Relaxed structures from a DFT study of Si2Cl6 adsorbed on bare Si(100), with buckled dimers (p(2×2))

They can include metastable forms and reference structures, such as a clean host or a free molecule. Learned potentials proposed many of the starting structures, and made any amorphous part.

A slab (Cl6H16Si58), relaxed in r2SCAN+rVV10 with the first 32 atoms held:
80
Lattice="10.8715 0 0 0 10.8715 0 0 0 30" pbc="T T F"
H 0.814 0.797 5.007
H 6.227 0.815 5
H 1.92 1.904 5.007
H 7.338 1.927 5
H 3.515 3.532 5.007
H 8.969 3.509 5
H 4.622 4.638 5.007
H 10.08 4.62 5
H 6.25 6.233 5.007
H 0.791 6.251 5
H 7.356 7.339 5.007
H 1.903 7.362 5
H 3.533 8.945 5
H 8.951 8.968 5.007
H 4.644 10.056 5
H 10.057 10.074 5.007
Si 0 0 5.929
Si 5.436 0 5.929
Si 2.718 2.718 5.929
Si 8.154 2.718 5.929
Si 0 5.436 5.929
Si 5.436 5.436 5.929
Si 2.718 8.154 5.929
Si 8.154 8.154 5.929
Si 4.077 1.359 7.287
Si 9.513 1.359 7.287
Si 1.359 4.077 7.287
Si 6.795 4.077 7.287
Si 4.077 6.795 7.287
Si 9.513 6.795 7.287
Si 1.359 9.513 7.287
Si 6.795 9.513 7.287
Si 8.15 0.008 8.647
Si 5.48 2.677 8.637
Si 10.832 2.76 8.644
Si 8.162 5.422 8.645
Si 2.7 5.456 8.642
Si 0.048 8.111 8.641
Si 5.395 8.188 8.646
Si 2.728 10.86 8.644
Si 1.337 1.372 9.91
Si 4.09 4.061 9.887
Si 6.769 6.797 9.917
Si 9.542 9.487 9.908
Si 6.816 1.345 10.089
Si 9.499 4.102 10.094
Si 1.377 6.785 10.107
Si 4.054 9.527 10.091
Si 10.87 0.003 11.249
Si 2.706 2.739 11.206
Si 5.398 5.437 11.237
Si 8.154 8.144 11.221
Si 8.173 2.708 11.495
Si 10.862 5.448 11.511
Si 2.711 8.172 11.52
Si 5.447 10.861 11.478
Si 4.032 1.455 12.694
Si 1.365 3.93 12.726
Si 6.72 4.132 12.726
Si 6.819 9.377 12.725
Si 9.668 1.366 12.774
Si 4.217 6.803 12.762
Si 9.526 6.972 12.778
Si 1.202 9.522 12.797
Si 1.984 0.719 13.535
Si 7.452 6.21 13.499
Si 8.838 10.204 13.545
Si 3.221 4.926 13.775
Si 4.92 3.243 13.947
Si 0.428 2.321 14.224
Si 5.87 7.763 14.185
Si 10.425 8.611 14.26
Cl 6.495 0.755 15.18
Cl 2.574 5.294 15.892
Si 5.278 2.413 16.117
Cl 3.69 1.187 16.682
Si 4.251 4.366 17.231
Cl 5.415 6.039 17.44
Cl 6.763 2.739 17.555
Cl 3.157 4.168 18.947

A slab (Cl6H16Si58), relaxed in r2SCAN+rVV10 with the first 32 atoms held:
80
Lattice="10.8715 0 0 0 10.8715 0 0 0 30" pbc="T T F"
H 0.814 0.797 5.007
H 6.227 0.815 5
H 1.92 1.904 5.007
H 7.338 1.927 5
H 3.515 3.532 5.007
H 8.969 3.509 5
H 4.622 4.638 5.007
H 10.08 4.62 5
H 6.25 6.233 5.007
H 0.791 6.251 5
H 7.356 7.339 5.007
H 1.903 7.362 5
H 3.533 8.945 5
H 8.951 8.968 5.007
H 4.644 10.056 5
H 10.057 10.074 5.007
Si 0 0 5.929
Si 5.436 0 5.929
Si 2.718 2.718 5.929
Si 8.154 2.718 5.929
Si 0 5.436 5.929
Si 5.436 5.436 5.929
Si 2.718 8.154 5.929
Si 8.154 8.154 5.929
Si 4.077 1.359 7.287
Si 9.513 1.359 7.287
Si 1.359 4.077 7.287
Si 6.795 4.077 7.287
Si 4.077 6.795 7.287
Si 9.513 6.795 7.287
Si 1.359 9.513 7.287
Si 6.795 9.513 7.287
Si 8.144 0.012 8.645
Si 5.483 2.67 8.64
Si 10.825 2.761 8.642
Si 2.71 5.444 8.645
Si 8.165 5.429 8.645
Si 0.046 8.108 8.64
Si 5.391 8.201 8.64
Si 2.723 10.864 8.648
Si 1.331 1.383 9.912
Si 4.104 4.051 9.9
Si 6.776 6.825 9.902
Si 9.538 9.493 9.898
Si 6.815 1.339 10.101
Si 9.491 4.096 10.095
Si 1.38 6.773 10.095
Si 4.056 9.535 10.095
Si 2.719 2.722 11.234
Si 5.443 5.437 11.222
Si 8.159 8.163 11.229
Si 10.869 10.863 11.24
Si 5.428 0.005 11.506
Si 8.149 2.724 11.507
Si 0.001 5.43 11.497
Si 2.724 8.149 11.497
Si 4.227 6.788 12.743
Si 9.509 6.926 12.744
Si 9.651 1.366 12.764
Si 4.074 1.511 12.767
Si 1.357 3.935 12.762
Si 6.642 4.079 12.765
Si 6.782 9.369 12.761
Si 1.23 9.504 12.759
Si 2.019 0.69 13.503
Si 3.41 4.744 13.506
Si 7.456 6.136 13.504
Si 8.823 10.195 13.502
Si 0.447 2.276 14.205
Si 4.987 3.167 14.224
Si 5.866 7.708 14.208
Si 10.423 8.589 14.169
Cl 2.443 7.562 15.941
Cl 10.642 5.513 16.001
Cl 8.281 8.548 16.942
Cl 0.064 10.657 16.904
Si 0.752 7.027 16.976
Si 10.225 8.837 17.521
Cl 1.434 6.202 18.717
Cl 10.173 8.938 19.564

A slab (Cl6H16Si58), relaxed in r2SCAN+rVV10 with the first 32 atoms held:
80
Lattice="10.8715 0 0 0 10.8715 0 0 0 30" pbc="T T F"
H 0.814 0.797 5.007
H 6.227 0.815 5
H 1.92 1.904 5.007
H 7.338 1.927 5
H 3.515 3.532 5.007
H 8.969 3.509 5
H 4.622 4.638 5.007
H 10.08 4.62 5
H 6.25 6.233 5.007
H 0.791 6.251 5
H 7.356 7.339 5.007
H 1.903 7.362 5
H 3.533 8.945 5
H 8.951 8.968 5.007
H 4.644 10.056 5
H 10.057 10.074 5.007
Si 0 0 5.929
Si 5.436 0 5.929
Si 2.718 2.718 5.929
Si 8.154 2.718 5.929
Si 0 5.436 5.929
Si 5.436 5.436 5.929
Si 2.718 8.154 5.929
Si 8.154 8.154 5.929
Si 4.077 1.359 7.287
Si 9.513 1.359 7.287
Si 1.359 4.077 7.287
Si 6.795 4.077 7.287
Si 4.077 6.795 7.287
Si 9.513 6.795 7.287
Si 1.359 9.513 7.287
Si 6.795 9.513 7.287
Si 8.143 0.012 8.644
Si 5.477 2.675 8.642
Si 10.829 2.76 8.64
Si 2.707 5.447 8.643
Si 8.16 5.43 8.648
Si 0.041 8.119 8.645
Si 5.392 8.198 8.645
Si 2.737 10.85 8.642
Si 1.345 1.371 9.887
Si 4.095 4.058 9.903
Si 6.77 6.819 9.913
Si 9.53 9.502 9.914
Si 6.809 1.334 10.094
Si 9.492 4.095 10.094
Si 1.382 6.784 10.09
Si 4.063 9.526 10.11
Si 2.745 2.678 11.204
Si 5.432 5.433 11.236
Si 8.156 8.157 11.241
Si 0.03 10.859 11.222
Si 5.441 0.002 11.518
Si 8.133 2.732 11.495
Si 10.863 5.454 11.486
Si 2.717 8.146 11.517
Si 9.598 1.307 12.715
Si 1.435 3.985 12.67
Si 1.227 9.539 12.75
Si 4.059 1.501 12.752
Si 6.627 4.07 12.769
Si 4.231 6.784 12.77
Si 9.508 6.94 12.766
Si 6.787 9.355 12.783
Si 7.449 6.124 13.494
Si 8.864 10.112 13.518
Si 3.455 4.732 13.581
Si 2.28 0.446 13.888
Si 0.583 2.164 13.896
Si 5.023 3.105 14.249
Si 5.878 7.695 14.229
Si 10.465 8.578 14.206
Cl 9.228 4.228 15.792
Cl 2.787 10.775 15.831
Si 10.816 2.912 16.004
Cl 2.239 5.719 16.004
Cl 10.228 1.372 17.222
Si 1.526 4.167 17.204
Cl 3.116 3.052 17.777
Cl 0.663 5.047 18.818

A slab (Cl6H16Si58), relaxed in r2SCAN+rVV10 with the first 32 atoms held:
80
Lattice="10.8715 0 0 0 10.8715 0 0 0 30" pbc="T T F"
H 0.814 0.797 5.007
H 6.227 0.815 5
H 1.92 1.904 5.007
H 7.338 1.927 5
H 3.515 3.532 5.007
H 8.969 3.509 5
H 4.622 4.638 5.007
H 10.08 4.62 5
H 6.25 6.233 5.007
H 0.791 6.251 5
H 7.356 7.339 5.007
H 1.903 7.362 5
H 3.533 8.945 5
H 8.951 8.968 5.007
H 4.644 10.056 5
H 10.057 10.074 5.007
Si 0 0 5.929
Si 5.436 0 5.929
Si 2.718 2.718 5.929
Si 8.154 2.718 5.929
Si 0 5.436 5.929
Si 5.436 5.436 5.929
Si 2.718 8.154 5.929
Si 8.154 8.154 5.929
Si 4.077 1.359 7.287
Si 9.513 1.359 7.287
Si 1.359 4.077 7.287
Si 6.795 4.077 7.287
Si 4.077 6.795 7.287
Si 9.513 6.795 7.287
Si 1.359 9.513 7.287
Si 6.795 9.513 7.287
Si 8.135 0.022 8.642
Si 5.48 2.674 8.645
Si 10.832 2.753 8.645
Si 2.712 5.442 8.648
Si 8.165 5.425 8.642
Si 0.043 8.112 8.64
Si 5.395 8.197 8.642
Si 2.729 10.86 8.644
Si 1.342 1.37 9.914
Si 4.102 4.053 9.913
Si 6.777 6.814 9.903
Si 9.527 9.501 9.887
Si 6.809 1.346 10.11
Si 9.49 4.088 10.09
Si 1.38 6.777 10.094
Si 4.063 9.538 10.094
Si 10.842 0.012 11.222
Si 2.716 2.715 11.241
Si 5.441 5.439 11.236
Si 8.127 8.194 11.204
Si 8.155 2.727 11.516
Si 0.01 5.418 11.486
Si 2.74 8.14 11.495
Si 5.431 10.87 11.517
Si 9.646 1.334 12.749
Si 9.437 6.886 12.669
Si 1.275 9.565 12.715
Si 4.085 1.517 12.782
Si 1.365 3.932 12.765
Si 6.642 4.09 12.768
Si 4.247 6.803 12.77
Si 6.812 9.371 12.752
Si 2.01 0.76 13.52
Si 3.425 4.749 13.493
Si 7.42 6.138 13.589
Si 10.289 8.71 13.893
Si 8.592 10.427 13.886
Si 0.408 2.294 14.205
Si 4.995 3.178 14.227
Si 5.849 7.769 14.252
Cl 8.087 0.098 15.83
Cl 1.627 6.632 15.794
Cl 8.607 5.155 15.988
Si 0.047 7.956 16.001
Si 9.326 6.706 17.193
Cl 0.633 9.49 17.228
Cl 7.739 7.824 17.768
Cl 10.183 5.816 18.804
